Relaxed structures from a DFT study of these cases:
- the sublimation PbBr2(s) → PbBr2(g); chain structure, 4 formula units per primitive cell
- the sublimation 2 PbBr2(s) → Pb2Br4(g); chain structure, 4 formula units per primitive cell
- gaseous PbBr2 in the saturated vapor over solid PbBr2; chain structure, 4 formula units per primitive cell
- gaseous Pb2Br4 in the saturated vapor over solid PbBr2; chain structure, 4 formula units per primitive cell
- gaseous Pb2Br4, the dimer of PbBr2; 4 formula units per primitive cell

They can include metastable forms, forms that only their symmetry keeps from distorting, and reference structures, such as a clean host or a free molecule. Many lattices were held, and may come from another functional.

The crystal (PbBr2), relaxed in rev-vdW-DF2 with the lattice free:
{"group": "Pnma", "cell": {"a": 8.019, "b": 4.737, "c": 9.659}, "sites": [["Br", "4c", 0.0161, 0.25, 0.6616], ["Br", "4c", 0.1416, 0.25, 0.0815], ["Pb", "4c", 0.2342, 0.25, 0.4101]]}

A free molecule (2 Br and 1 Pb atoms), relaxed in rev-vdW-DF2:
3
pbc="F F F"
Br -1.237 0.137 -1.685
Br 1.597 0.763 1.122
Pb -0.359 -0.9 0.563

A free molecule (4 Br and 2 Pb atoms), relaxed in rev-vdW-DF2:
6
pbc="F F F"
Br -2.016 -2.042 0.447
Br 1.203 -0.824 -2.511
Br 1.56 -0.303 1.573
Br -1.108 1.895 -0.426
Pb -1.274 0.087 1.796
Pb 1.635 1.187 -0.878

A free molecule (4 Br and 2 Pb atoms), relaxed in rev-vdW-DF2:
6
pbc="F F F"
Br -2.162 -2.484 -1.292
Br 1.631 -1.324 -0.071
Br 0.689 1.674 2.329
Br -0.772 1.427 -1.337
Pb -1.162 -0.791 0.486
Pb 1.775 1.498 -0.114
